Relaxed crystal structures

Cs2LiCrF6 (P-3m1), relaxed in r2SCAN+U:
{"group": "P-3m1", "cell": {"a": 6.223, "c": 5.068}, "sites": [["Cs", "2d", "1/3", "2/3", 0.2297], ["Li", "1a", 0, 0, 0], ["Cr", "1b", 0, 0, 0.5], ["F", "6i", 0.1396, 0.8604, 0.7336]]}

Cr2F5 (P-1), relaxed in r2SCAN+U:
{"group": "P-1", "cell": {"a": 6.428, "b": 6.477, "c": 5.724, "alpha": 63.8, "beta": 93.86, "gamma": 111.62}, "sites": [["Cr", "2i", 0.9718, 0.8843, 0.2723], ["Cr", "1c", 0, 0.5, 0], ["Cr", "1d", 0.5, 0, 0], ["F", "2i", 0.0314, 0.208, 0.2799], ["F", "2i", 0.9091, 0.575, 0.2528], ["F", "2i", 0.2921, 0.9529, 0.2594], ["F", "2i", 0.655, 0.8324, 0.268], ["F", "2i", 0.6939, 0.3105, -0.0065]]}

CrF2 (C2/m), relaxed in r2SCAN+U:
{"group": "C2/m", "cell": {"a": 7.781, "b": 7.668, "c": 5.854, "beta": 108.97}, "sites": [["Cr", "8j", 0.1874, 0.25, 0.244], ["F", "8j", 0.4277, 0.2701, 0.2042], ["F", "4i", 0.2093, 0, 0.2453], ["F", "4i", 0.6639, 0, 0.2321]]}

Cr3F7 (P21/m), relaxed in r2SCAN+U:
{"group": "P2_1/m", "cell": {"a": 6.547, "b": 7.568, "c": 5.958, "beta": 118.47}, "sites": [["Cr", "4f", 0.1145, 0.0002, 0.2786], ["Cr", "2b", 0.5, 0, 0], ["F", "4f", 0.8097, 0.0287, 0.279], ["F", "4f", 0.3946, 0.9668, 0.243], ["F", "2e", 0.1697, 0.25, 0.3276], ["F", "2e", 0.0603, 0.75, 0.2456], ["F", "2e", 0.4505, 0.25, 0.0048]]}

Cr3F7 (P2/c), relaxed in r2SCAN+U:
{"group": "P2/c", "cell": {"a": 5.808, "b": 6.532, "c": 7.664, "beta": 109.18}, "sites": [["Cr", "4g", 0.2493, 0.0023, 0.0626], ["Cr", "2c", 0, 0.5, 0], ["F", "4g", 0.3044, 0.0282, 0.3264], ["F", "4g", 0.248, 0.2968, 0.0356], ["F", "4g", 0.2415, 0.708, 0.0868], ["F", "2e", 0, 0.4533, 0.25]]}

Cr3F7 (C2/m), relaxed in r2SCAN+U:
{"group": "C2/m", "cell": {"a": 13.123, "b": 7.558, "c": 6.434, "beta": 125.7}, "sites": [["Cr", "8j", 0.0829, 0.2508, 0.2752], ["Cr", "4e", 0.25, 0.25, 0], ["F", "8j", 0.9249, 0.2891, 0.2357], ["F", "8j", 0.2359, 0.219, 0.2798], ["F", "4i", 0.6046, 0, 0.261], ["F", "4i", 0.0691, 0, 0.302], ["F", "4i", 0.7771, 0, 0.0703]]}

Cr3F7 (P-1), relaxed in r2SCAN+U:
{"group": "P-1", "cell": {"a": 7.264, "b": 9.071, "c": 5.801, "alpha": 83.78, "beta": 69.03, "gamma": 113.42}, "sites": [["Cr", "2i", 0.9848, 0.1276, 0.2754], ["Cr", "2i", 0.8078, 0.7663, 0.2758], ["Cr", "1c", 0, 0.5, 0], ["Cr", "1e", 0.5, 0.5, 0], ["F", "2i", 0.069, 0.9437, 0.2972], ["F", "2i", 0.7197, 0.9427, 0.2983], ["F", "2i", 0.2657, 0.2967, 0.2716], ["F", "2i", 0.8861, 0.2952, 0.2561], ["F", "2i", 0.9216, 0.6053, 0.2602], ["F", "2i", 0.544, 0.61, 0.2512], ["F", "2i", 0.2879, 0.5728, -0.0025]]}

CsCr2F5 (C2/m), relaxed in r2SCAN+U:
{"group": "C2/m", "cell": {"a": 12.304, "b": 7.578, "c": 6.575, "beta": 117.66}, "sites": [["Cs", "4i", 0.3581, 0, 0.6071], ["Cr", "2a", 0, 0, 0], ["Cr", "2c", 0, 0, 0.5], ["Cr", "4e", 0.25, 0.25, 0], ["F", "4i", 0.3151, 0, 0.0562], ["F", "8j", 0.1251, 0.1807, 0.1024], ["F", "8j", 0.1257, 0.1782, 0.6217]]}

CsCr2F5 (C2/c), relaxed in r2SCAN+U:
{"group": "I2/a", "cell": {"a": 7.513, "b": 10.863, "c": 6.58, "beta": 87.33}, "sites": [["Cs", "4e", 0.25, 0.6227, 0], ["Cr", "4a", 0, 0, 0], ["Cr", "4d", 0.25, 0.25, 0.25], ["F", "8f", 0.0555, 0.1423, 0.1783], ["F", "8f", 0.0975, 0.1105, 0.7084], ["F", "4e", 0.25, 0.9348, 0]]}

CrF2 (Pbam), relaxed in r2SCAN+U:
{"group": "Pbam", "cell": {"a": 7.208, "b": 5.865, "c": 3.853}, "sites": [["Cr", "4g", 0.9231, 0.2297, 0], ["F", "4g", 0.1671, 0.387, 0], ["F", "4h", 0.9221, 0.2321, 0.5]]}

CrF2 (Cmce), relaxed in r2SCAN+U:
{"group": "Cmce", "cell": {"a": 7.701, "b": 7.227, "c": 5.889}, "sites": [["Cr", "8f", 0, 0.925, 0.2361], ["F", "8f", 0, 0.1713, 0.3846], ["F", "8e", 0.25, 0.9229, 0.25]]}

Cr5F11 (Amm2), relaxed in r2SCAN+U:
{"group": "Amm2", "cell": {"a": 3.849, "b": 18.383, "c": 6.328}, "sites": [["Cr", "2a", 0, 0, 0], ["Cr", "4d", 0, 0.0971, 0.4788], ["Cr", "4d", 0, 0.2082, 0.0423], ["F", "2a", 0, 0, 0.3087], ["F", "2a", 0, 0, 0.7046], ["F", "2b", 0.5, 0, 0.006], ["F", "4d", 0, 0.1026, 0.0059], ["F", "4d", 0, 0.1901, 0.6356], ["F", "4e", 0.5, 0.0983, 0.4627], ["F", "4e", 0.5, 0.2092, 0.0404]]}

Cr3F7 (C2/m), relaxed in r2SCAN+U:
{"group": "C2/m", "cell": {"a": 22.081, "b": 3.856, "c": 6.59, "beta": 105.03}, "sites": [["Cr", "4i", 0.0539, 0, 0.8393], ["Cr", "4i", 0.1855, 0, 0.94], ["Cr", "4i", 0.1234, 0, 0.395], ["F", "4i", 0.0541, 0, 0.1431], ["F", "4i", 0.0621, 0, 0.5511], ["F", "4i", 0.5536, 0, 0.8426], ["F", "4i", 0.622, 0, 0.3913], ["F", "4i", 0.1824, 0, 0.231], ["F", "4i", 0.1883, 0, 0.6478], ["F", "4i", 0.6999, 0, 0.953]]}

CrF2 (Pbam), relaxed in r2SCANh:
{"group": "Pbam", "cell": {"a": 7.19, "b": 5.82, "c": 3.838}, "sites": [["Cr", "4g", 0.9237, 0.2282, 0], ["F", "4g", 0.1673, 0.386, 0], ["F", "4h", 0.9219, 0.2324, 0.5]]}
